Mg2CdHg2Te5 (C222)

This crystal was derived from Mg2Cd3Se5 (I-4m2; itself a constructed crystal) by replacing Se by Te, then replacing 66.7% of the Cd by Hg in an ordered pattern.

The geometry is from HSE06 (our DFT code, 420 eV cutoff) under symmetry constraints. Values from r2SCAN (our DFT code) and the machine-learned potential PET-MAD-S 1.6 follow a separate relaxation.

Computing times, on virtual CPUs of a shared AMD EPYC server
Method | k-points | One run
HSE06 (our DFT code) | 3×4×3 | 2.4 min on 8 CPUs
r2SCAN (our DFT code) | 3×4×3 | 2.6 min on 4 CPUs
r2SCAN+D4 (our DFT code) | 3×4×3 | 66 s on 4 CPUs
mTASK (VASP) | 3×4×3 | not given
HISS (our DFT code) | 2×2×2 | 74 s on 4 CPUs
PET-MAD-S 1.6 | n/a | under 1 s on 1 CPU
One run is the wall time to compute the 20-atom cell from scratch, at fixed geometry with those k-points, plus any analysis of its bands, orbitals and charges, which differs between methods.

Spin-orbit coupling is left out of the properties listed below, though the crystal holds Hg and Te.

data_Mg2CdHg2Te5
_symmetry_space_group_name_H-M 'C222'
_symmetry_Int_Tables_number 21
_cell_length_a 6.54
_cell_length_b 32.451
_cell_length_c 6.537
_cell_angle_alpha 90
_cell_angle_beta 90
_cell_angle_gamma 90
loop_
_atom_site_label
_atom_site_fract_x
_atom_site_fract_y
_atom_site_fract_z
Mg1 0 0.4005 0
Mg2 0 0.0996 0.5
Te1 0.25 0.25 0.2498
Te2 0.2499 0.051 0.25
Te3 0.2503 0.6482 0.2495
Hg1 0 0 0
Hg2 0 0.5 0.5
Cd1 0 0.1992 0
Hg3 0 0.3007 0.5

Band gap (eV): HSE06 gives 1.38, r2SCAN gives 1.02
Formation energy (eV/atom): HSE06 gives −0.642, r2SCAN gives −0.607, PET-MAD-S 1.6 gives −0.634
Volume per atom (Å³): HSE06 gives 34.69, r2SCAN gives 34.74, PET-MAD-S 1.6 gives 34.69
Bulk modulus (GPa): PET-MAD-S 1.6 gives 38
Harmonic-mean electron mass (m_e): r2SCAN gives 0.099

In HSE06 the gap is direct in this ordered cell. PBEsol in our DFT code disagrees on the band gap, giving 0.59 eV.

At 0 K, PET-MAD-S 1.6 finds no imaginary vibration in a supercell of 80 atoms.